Relaxed structures: P63/mmc Hf(0001) on I-42d CdSiAs2(110)

16 cells of Hf(0001) on 3 of CdSiAs2(110), with [10-10] along [001]; the film is strained by −1.0% and −1.7% in the plane and +0.5% along its normal. The learned potential PET-MAD placed the film on the substrate, for up to three pairs of terminations. DFT then relaxed up to 6 Å on each side of the interface, with the rest of the substrate held and the rest of the film rigid, and the same atoms of each slab alone.

The interface (As66Cd33Hf80Si33), relaxed in r2SCAN+rVV10:
212
Lattice="-8.675 6.6295 0 -3.262 -13.259 0 0 0 48" pbc="T T F"
As -7.456 -7.244 7.173
As -9.26 -0.614 7.173
As -2.39 -0.614 7.173
As -3.451 -10.822 7.669
As -5.256 -4.192 7.669
As -7.06 2.437 7.669
Cd -7.915 -9.669 8.068
Si -5.571 -6.491 8.125
Cd -9.719 -3.039 8.068
Cd -2.849 -3.039 8.068
Si -7.376 0.138 8.125
Si -0.505 0.138 8.125
As -4.056 -7.537 9.555
Cd -8.401 -6.652 9.643
As -5.86 -0.908 9.555
Cd -10.206 -0.022 9.643
Cd -3.335 -0.023 9.643
As -7.665 5.722 9.555
Si -4.199 -9.91 9.712
Si -6.004 -3.28 9.712
Si -7.808 3.349 9.712
As -6.431 -10.663 9.972
As -8.235 -4.034 9.972
As -1.364 -4.034 9.972
As -3.013 -10.616 11.662
As -4.817 -3.987 11.662
As -6.622 2.643 11.662
Cd -11.918 -6.613 11.848
Cd -5.048 -6.613 11.848
Cd -6.852 0.017 11.848
Si -9.432 -3.316 11.859
Si -2.561 -3.316 11.859
Si -4.366 3.314 11.859
As -7.513 -7.586 11.989
As -9.317 -0.957 11.989
As -2.446 -0.957 11.989
As -8.422 -4.277 13.754
As -1.551 -4.277 13.754
As -3.355 2.352 13.754
Cd -4.164 -9.944 13.922
Si -8.502 -6.63 13.922
Si -1.631 -6.63 13.922
Cd -5.968 -3.315 13.922
Si -3.435 0 13.922
Cd -7.773 3.315 13.922
As -10.75 -7.324 14.091
As -3.879 -7.324 14.091
As -5.684 -0.695 14.091
As -7.315 -7.324 15.84
As -9.119 -0.695 15.84
As -2.249 -0.695 15.84
Si -5.066 -6.63 16.008
Cd -9.404 -3.315 16.008
Cd -2.533 -3.315 16.008
Si -6.871 0 16.008
Si 0 0 16.008
Cd -4.338 3.315 16.008
As -3.182 -10.907 16.177
As -4.986 -4.277 16.177
As -6.791 2.352 16.177
As -4.084 -7.592 17.926
As -5.889 -0.963 17.926
As -7.693 5.667 17.926
Si -4.164 -9.944 18.094
Cd -8.502 -6.63 18.094
Cd -1.631 -6.63 18.094
Si -5.968 -3.315 18.094
Cd -3.435 0 18.094
Si -7.773 3.315 18.094
As -6.413 -10.639 18.263
As -8.217 -4.009 18.263
As -1.346 -4.01 18.263
As -2.977 -10.639 20.012
As -4.782 -4.01 20.012
As -6.586 2.62 20.012
Cd -5.066 -6.63 20.18
Si -9.404 -3.315 20.18
Si -2.533 -3.315 20.18
Cd -6.871 0 20.18
Cd 0 0 20.18
Si -4.338 3.315 20.18
As -7.52 -7.592 20.349
As -9.324 -0.963 20.349
As -2.453 -0.963 20.349
As -8.422 -4.277 22.097
As -1.551 -4.277 22.097
As -3.355 2.352 22.097
Cd -4.164 -9.944 22.266
Si -8.502 -6.63 22.266
Si -1.631 -6.63 22.266
Cd -5.968 -3.315 22.266
Si -3.435 0 22.266
Cd -7.773 3.315 22.266
As -10.75 -7.324 22.435
As -3.879 -7.324 22.435
As -5.684 -0.695 22.435
As -7.275 -7.428 24.133
As -9.131 -0.692 24.188
As -2.259 -0.717 24.159
Si -5.081 -6.606 24.323
Cd -9.537 -3.298 24.278
Cd -2.679 -3.324 24.291
Si -6.882 -0.031 24.347
Si -0.027 0.022 24.308
Cd -4.248 3.208 24.434
As -6.736 2.328 24.527
As -3.28 -10.908 24.581
As -5.11 -4.269 24.636
As -3.899 -7.641 26.061
As -7.686 5.706 26.17
Cd -8.424 -6.675 26.346
As -5.953 -1.047 26.253
Si -7.858 3.346 26.335
Cd -3.48 -0.052 26.375
Si -4.203 -9.926 26.529
As -8.455 -4.071 26.539
As -1.417 -3.868 26.544
Cd -10.116 0.11 26.497
Si -6.198 -3.447 26.617
As -6.431 -10.674 26.784
Cd -0.233 -0.145 28.323
Cd -4.488 -6.902 28.404
Cd -6.513 0.13 28.493
As -6.779 3.205 28.454
As -3.079 -10.141 28.68
Si -7.607 -9.805 28.686
As -5.321 -4.188 28.691
Si -9.36 -4.056 28.718
Si -1.839 -3.092 28.719
As -7.717 -7.312 28.826
As -3.2 -1.127 28.805
As -9.349 -0.254 28.97
Hf -2.814 1.796 30.633
Hf -7.014 5.136 30.566
Hf -3.583 -3.443 30.693
Hf -6.764 -3.078 30.736
Hf -9.031 2.623 30.729
Hf -4.225 -8.817 30.822
Hf -2.444 -6.313 30.845
Hf -5.568 -6.004 30.816
Hf -8.617 -5.602 30.826
Hf -11.561 -5.267 30.773
Hf -9.818 -2.531 30.781
Hf -1.395 -1.091 30.842
Hf -5.821 2.171 30.795
Hf -4.782 -0.599 30.909
Hf -7.188 -8.645 31.043
Hf -7.801 -0.196 31.054
Hf -4.433 -10.749 33.149
Hf -7.38 3.361 33.149
Hf -1.855 -2.877 33.248
Hf -2.966 0.038 33.211
Hf -2.497 -8.199 33.286
Hf -5.572 -7.785 33.348
Hf -8.766 -7.423 33.264
Hf -3.8 -5.296 33.268
Hf -6.889 -4.93 33.283
Hf -10.005 -4.469 33.288
Hf -5.008 -2.453 33.251
Hf -8.082 -2.085 33.319
Hf -9.343 0.926 33.314
Hf -4.203 2.835 33.329
Hf -8.504 6.221 33.259
Hf -6.144 0.484 33.398
Hf -2.973 -11.819 35.83
Hf -4.192 -8.918 35.83
Hf -7.311 -8.504 35.83
Hf -2.292 -6.432 35.83
Hf -5.411 -6.018 35.83
Hf -8.529 -5.604 35.83
Hf -3.511 -3.532 35.83
Hf -6.63 -3.118 35.83
Hf -9.748 -2.703 35.83
Hf -1.611 -1.046 35.83
Hf -4.73 -0.632 35.83
Hf -7.848 -0.217 35.83
Hf -2.83 1.854 35.83
Hf -5.948 2.269 35.83
Hf -9.067 2.683 35.83
Hf -7.167 5.169 35.83
Hf -4.411 -10.724 38.4
Hf -2.511 -8.238 38.4
Hf -5.63 -7.824 38.4
Hf -8.749 -7.409 38.4
Hf -3.73 -5.338 38.4
Hf -6.849 -4.923 38.4
Hf -9.968 -4.509 38.4
Hf -1.831 -2.851 38.4
Hf -4.949 -2.437 38.4
Hf -8.068 -2.023 38.4
Hf -3.049 0.049 38.4
Hf -6.168 0.463 38.4
Hf -9.287 0.878 38.4
Hf -4.268 2.949 38.4
Hf -7.387 3.364 38.4
Hf -8.606 6.264 38.4
Hf -2.976 -11.824 40.84
Hf -4.195 -8.924 40.84
Hf -7.314 -8.509 40.84
Hf -2.295 -6.438 40.84
Hf -5.414 -6.023 40.84
Hf -8.532 -5.609 40.84
Hf -3.514 -3.537 40.84
Hf -6.632 -3.123 40.84
Hf -9.751 -2.708 40.84
Hf -1.614 -1.051 40.84
Hf -4.733 -0.637 40.84
Hf -7.851 -0.222 40.84
Hf -2.833 1.849 40.84
Hf -5.951 2.264 40.84
Hf -9.07 2.678 40.84
Hf -7.17 5.164 40.84

The strained slab of P63/mmc Hf(0001) alone (Hf80), relaxed in r2SCAN+rVV10:
80
Lattice="-8.675 6.6295 0 -3.262 -13.259 0 0 0 23.04" pbc="T T F"
Hf -2.999 -11.855 6.55
Hf -4.217 -8.954 6.55
Hf -7.336 -8.54 6.55
Hf -2.317 -6.468 6.55
Hf -5.436 -6.054 6.55
Hf -8.555 -5.64 6.55
Hf -3.536 -3.568 6.55
Hf -6.655 -3.154 6.55
Hf -9.774 -2.739 6.55
Hf -1.636 -1.082 6.55
Hf -4.755 -0.668 6.55
Hf -7.874 -0.253 6.55
Hf -2.855 1.819 6.55
Hf -5.974 2.233 6.55
Hf -9.093 2.647 6.55
Hf -7.193 5.133 6.55
Hf -4.437 -10.759 8.929
Hf -2.538 -8.273 8.929
Hf -5.656 -7.859 8.929
Hf -8.775 -7.444 8.929
Hf -3.756 -5.372 8.929
Hf -6.875 -4.958 8.929
Hf -9.994 -4.544 8.929
Hf -1.856 -2.886 8.929
Hf -4.975 -2.472 8.929
Hf -8.094 -2.058 8.929
Hf -3.075 0.014 8.929
Hf -6.194 0.428 8.929
Hf -9.313 0.843 8.929
Hf -4.294 2.914 8.929
Hf -7.413 3.329 8.929
Hf -8.632 6.229 8.929
Hf -3.009 -11.85 11.516
Hf -4.228 -8.949 11.516
Hf -7.347 -8.535 11.516
Hf -2.328 -6.463 11.516
Hf -5.447 -6.049 11.516
Hf -8.566 -5.635 11.516
Hf -3.547 -3.563 11.516
Hf -6.666 -3.149 11.516
Hf -9.784 -2.734 11.516
Hf -1.647 -1.077 11.516
Hf -4.766 -0.663 11.516
Hf -7.884 -0.248 11.516
Hf -2.866 1.823 11.516
Hf -5.985 2.238 11.516
Hf -9.103 2.652 11.516
Hf -7.203 5.138 11.516
Hf -4.447 -10.755 14.086
Hf -2.548 -8.269 14.086
Hf -5.666 -7.855 14.086
Hf -8.785 -7.44 14.086
Hf -3.766 -5.369 14.086
Hf -6.885 -4.954 14.086
Hf -10.004 -4.54 14.086
Hf -1.867 -2.882 14.086
Hf -4.985 -2.468 14.086
Hf -8.104 -2.054 14.086
Hf -3.085 0.018 14.086
Hf -6.204 0.432 14.086
Hf -9.323 0.847 14.086
Hf -4.304 2.918 14.086
Hf -7.423 3.333 14.086
Hf -8.642 6.233 14.086
Hf -3.012 -11.855 16.525
Hf -4.231 -8.955 16.525
Hf -7.35 -8.54 16.525
Hf -2.331 -6.469 16.525
Hf -5.45 -6.054 16.525
Hf -8.568 -5.64 16.525
Hf -3.55 -3.568 16.525
Hf -6.668 -3.154 16.525
Hf -9.787 -2.739 16.525
Hf -1.65 -1.082 16.525
Hf -4.769 -0.668 16.525
Hf -7.887 -0.253 16.525
Hf -2.869 1.818 16.525
Hf -5.987 2.233 16.525
Hf -9.106 2.647 16.525
Hf -7.206 5.133 16.525
